Tl2SBr5Cl (I4mm)

Tl2SBr5Cl was modelled from K2SCl6 (C2/m; itself a constructed crystal) by replacing K by Tl, then replacing 83.3% of the Cl by Br in an ordered pattern.

We optimised the atoms and lattice with plane-wave HSE06 in our DFT code, keeping the symmetry. For comparison we relaxed it with r2SCAN (our DFT code) and the machine-learned potential PET-OMAD-S.

Computing times, on virtual CPUs of a shared AMD EPYC server
Method | k-points | One run
HSE06 (our DFT code) | 4×4×4 | 68 s on 2 CPUs
r2SCAN (our DFT code) | 4×4×4 | 39 s on 1 CPU
LAK (VASP) | 4×4×4 | not given
LC-ωPBE (our DFT code) | 3×3×3 | 1.8 min on 1 CPU
PET-OMAD-S | n/a | under 1 s on 1 CPU
One run is the wall time to compute the 9-atom cell from scratch, at fixed geometry with those k-points, plus any analysis of its bands, orbitals and charges, which differs between methods. Semilocal runs correct the energies, forces and stresses of LC-ωPBE (our DFT code) for a coarse k-mesh, and a single run's time leaves them out.

Spin-orbit coupling is left out of the properties listed below, though the crystal holds Tl. The formation energy's elemental references include the Br2 molecule and the S8 molecule.

data_Tl2SBr5Cl
_symmetry_space_group_name_H-M 'I4mm'
_symmetry_Int_Tables_number 107
_cell_length_a 7.351
_cell_length_b 7.351
_cell_length_c 10.281
_cell_angle_alpha 90
_cell_angle_beta 90
_cell_angle_gamma 90
loop_
_atom_site_label
_atom_site_fract_x
_atom_site_fract_y
_atom_site_fract_z
S1 0 0 0.0029
Br1 0 0 0.7626
Cl1 0 0 0.2271
Br2 0.2383 0.2383 0.0028
Tl1 0 0.5 0.2481

S has 5 Br at 2.47 to 2.48 and 1 Cl at 2.31 Å.

Property | Method and value
Band gap (eV) | HSE06 gives 2.31, r2SCAN gives 1.59
Formation energy (eV/atom) | HSE06 gives −0.431, r2SCAN gives −0.588, PET-OMAD-S gives −0.522
Volume per atom (Å³) | HSE06 gives 30.87, r2SCAN gives 29.73, PET-OMAD-S gives 27.68
Harmonic-mean electron mass (m_e) | r2SCAN gives 0.385

In HSE06 the gap is indirect. LC-ωPBE typically makes a semiconductor's gap 4.5 eV too wide. The hybrid LC-ωPBE in our DFT code disagrees on the band gap, giving 6.50 eV. LDA in our DFT code disagrees on the harmonic-mean electron mass, giving 0.284 m_e.

At 0 K, HSE06 finds a vibration that is very soft or unstable, though the hybrid LC-ωPBE in our DFT code finds no imaginary vibration at the zone centre.